Relaxed structures from a DFT study of these cases:
- Ti in place of one Rh atom 0.2 Å below the Al/Rh-terminated RhAl(110) surface
- Ti in place of one Rh atom 2.3 Å below the Al/Rh-terminated RhAl(110) surface
- Ti in place of one Rh atom 4.3 Å below the Al/Rh-terminated RhAl(110) surface

They can include metastable forms, forms that only their symmetry keeps from distorting, and reference structures, such as a clean host or a free molecule. Many lattices were held, and may come from another functional. Learned potentials proposed many of the starting structures, and made any amorphous part.

A slab (36 Al, 35 Rh and 1 Ti atoms), relaxed in rev-vdW-DF2 with the first 24 atoms held:
72
Lattice="8.9631 0 0 -2.9877 8.4505 0 0 0 24.1" pbc="T T F"
Rh 4.482 0 5.5
Al 1.992 0.704 5.5
Rh -0.498 1.408 5.5
Al 5.975 2.113 5.5
Rh 3.486 2.817 5.5
Al 0.996 3.521 5.5
Rh -1.494 4.225 5.5
Al 4.979 4.929 5.5
Rh 2.49 5.634 5.5
Al 0 6.338 5.5
Rh -2.49 7.042 5.5
Al 3.984 7.746 5.5
Al 0 0 7.613
Rh 6.473 0.704 7.613
Al 3.984 1.408 7.613
Rh 1.494 2.113 7.613
Al -0.996 2.817 7.613
Rh 5.477 3.521 7.613
Al 2.988 4.225 7.613
Rh 0.498 4.929 7.613
Al -1.992 5.634 7.613
Rh 4.482 6.338 7.613
Al 1.992 7.042 7.613
Rh -0.498 7.746 7.613
Rh 4.482 -0.001 9.722
Al 1.992 0.704 9.709
Rh -0.498 1.409 9.722
Al 5.975 2.113 9.711
Rh 3.488 2.818 9.72
Al 0.998 3.518 9.71
Rh 7.467 4.225 9.721
Al 4.979 4.929 9.712
Rh 2.492 5.634 9.721
Al -0.002 6.34 9.71
Rh 6.471 7.041 9.72
Al 3.984 7.745 9.711
Al 0.003 0 11.837
Rh 6.473 0.704 11.817
Al 3.981 1.408 11.837
Rh 1.502 2.111 11.817
Al -0.995 2.823 11.847
Rh 5.48 3.523 11.826
Al 2.987 4.231 11.85
Rh 0.498 4.929 11.798
Al 6.972 5.628 11.849
Rh 4.479 6.336 11.826
Al 1.992 7.036 11.847
Rh -0.506 7.748 11.817
Rh 4.464 0.002 13.894
Rh -0.48 1.406 13.894
Al 5.983 2.114 13.949
Rh 3.492 2.81 13.908
Al 0.997 3.527 13.94
Rh -1.444 4.243 13.932
Rh 2.44 5.616 13.932
Al -0.001 6.331 13.938
Rh 6.467 7.049 13.908
Al 3.977 7.745 13.949
Al 1.992 0.704 14.012
Al 4.98 4.929 13.969
Rh 6.474 0.705 15.936
Rh 1.461 2.251 15.969
Rh 5.514 3.493 15.955
Rh 4.445 6.365 15.955
Rh -0.464 7.607 15.968
Al 0.035 0.02 16.167
Al 3.949 1.388 16.167
Al 7.913 2.7 16.171
Al 3.143 4.195 16.164
Al 6.815 5.664 16.165
Al 2.047 7.161 16.172
Ti 0.497 4.932 16.311

A slab (36 Al, 35 Rh and 1 Ti atoms), relaxed in rev-vdW-DF2 with the first 24 atoms held:
72
Lattice="8.9631 0 0 -2.9877 8.4505 0 0 0 24.1" pbc="T T F"
Rh 4.482 0 5.5
Al 1.992 0.704 5.5
Rh -0.498 1.408 5.5
Al 5.975 2.113 5.5
Rh 3.486 2.817 5.5
Al 0.996 3.521 5.5
Rh -1.494 4.225 5.5
Al 4.979 4.929 5.5
Rh 2.49 5.634 5.5
Al 0 6.338 5.5
Rh -2.49 7.042 5.5
Al 3.984 7.746 5.5
Al 0 0 7.613
Rh 6.473 0.704 7.613
Al 3.984 1.408 7.613
Rh 1.494 2.113 7.613
Al -0.996 2.817 7.613
Rh 5.477 3.521 7.613
Al 2.988 4.225 7.613
Rh 0.498 4.929 7.613
Al -1.992 5.634 7.613
Rh 4.482 6.338 7.613
Al 1.992 7.042 7.613
Rh -0.498 7.746 7.613
Al 1.996 0.705 9.7
Rh -0.498 1.408 9.718
Al 5.971 2.112 9.7
Rh 3.488 2.818 9.725
Al 0.998 3.527 9.715
Rh -1.492 4.227 9.721
Al 4.976 4.933 9.716
Rh 2.49 5.634 9.725
Al 0.004 6.335 9.716
Rh 6.472 7.04 9.721
Al 3.982 7.741 9.715
Rh 1.492 8.449 9.725
Rh 6.463 0.713 11.805
Rh 1.504 2.104 11.805
Al -0.993 2.82 11.82
Rh 5.488 3.512 11.811
Al -1.992 5.634 11.831
Rh -0.508 7.756 11.811
Al 5.973 8.447 11.821
Al 3.984 1.408 11.866
Al 2.986 4.237 11.862
Rh 0.525 4.94 11.85
Rh 4.455 6.328 11.85
Al 1.993 7.03 11.861
Rh -0.498 1.409 13.879
Rh 3.483 2.86 13.912
Al 0.973 3.426 13.929
Rh -1.458 4.216 13.906
Al 5.082 4.877 13.933
Al -0.102 6.39 13.933
Rh 6.438 7.052 13.907
Al 4.008 7.843 13.928
Rh 1.497 8.408 13.912
Al 2.01 0.713 13.976
Al 5.958 2.104 13.976
Ti 2.49 5.634 14.327
Rh 0.668 4.988 15.894
Rh 4.311 6.279 15.894
Rh 6.48 0.696 15.977
Rh 1.488 2.121 15.977
Rh 5.512 3.529 15.982
Rh -0.532 7.739 15.982
Al -0.005 0.026 16.147
Al 7.973 2.792 16.147
Al -1.991 5.634 16.096
Al 3.984 1.409 16.18
Al 3.069 4.031 16.512
Al 1.911 7.237 16.512

A slab (36 Al, 35 Rh and 1 Ti atoms), relaxed in rev-vdW-DF2 with the first 24 atoms held:
72
Lattice="8.9631 0 0 -2.9877 8.4505 0 0 0 24.1" pbc="T T F"
Rh 4.482 0 5.5
Al 1.992 0.704 5.5
Rh -0.498 1.408 5.5
Al 5.975 2.113 5.5
Rh 3.486 2.817 5.5
Al 0.996 3.521 5.5
Rh -1.494 4.225 5.5
Al 4.979 4.929 5.5
Rh 2.49 5.634 5.5
Al 0 6.338 5.5
Rh -2.49 7.042 5.5
Al 3.984 7.746 5.5
Al 0 0 7.613
Rh 6.473 0.704 7.613
Al 3.984 1.408 7.613
Rh 1.494 2.113 7.613
Al -0.996 2.817 7.613
Rh 5.477 3.521 7.613
Al 2.988 4.225 7.613
Rh 0.498 4.929 7.613
Al -1.992 5.634 7.613
Rh 4.482 6.338 7.613
Al 1.992 7.042 7.613
Rh -0.498 7.746 7.613
Rh 4.482 0.013 9.72
Al 1.992 0.704 9.746
Rh 8.465 1.396 9.72
Al 5.981 2.119 9.711
Rh 3.497 2.809 9.721
Al 1.008 3.49 9.674
Al 4.98 4.929 9.71
Al -0.012 6.369 9.674
Rh 6.462 7.051 9.721
Al 3.978 7.74 9.711
Rh -1.468 4.234 9.751
Rh 2.464 5.625 9.751
Rh 6.474 0.704 11.833
Rh 1.481 2.156 11.84
Al 7.933 2.741 11.841
Rh 5.488 3.51 11.836
Al 3.077 4.194 11.841
Al 6.882 5.666 11.841
Rh 4.471 6.35 11.836
Al 2.027 7.118 11.841
Rh -0.484 7.704 11.84
Al 0.02 0.007 11.861
Al 3.964 1.402 11.861
Ti 0.498 4.93 11.92
Rh -1.446 4.241 13.848
Rh 2.443 5.618 13.847
Rh 4.48 0.01 13.932
Rh -0.496 1.399 13.932
Rh 3.495 2.81 13.933
Rh 6.465 7.049 13.933
Al 1.992 0.704 14.005
Al 5.982 2.118 14.002
Al 4.98 4.93 13.998
Al 3.978 7.742 14.002
Al 1.019 3.457 14.113
Al -0.022 6.403 14.113
Rh 6.474 0.704 15.989
Rh 5.487 3.528 15.985
Rh 0.498 4.93 16.033
Rh 4.473 6.331 15.985
Rh 1.508 2.087 16.051
Rh -0.511 7.772 16.051
Al 8.948 0 16.199
Al 4 1.408 16.198
Al -0.999 2.826 16.2
Al 2.979 4.24 16.186
Al -1.982 5.619 16.186
Al 1.995 7.034 16.201
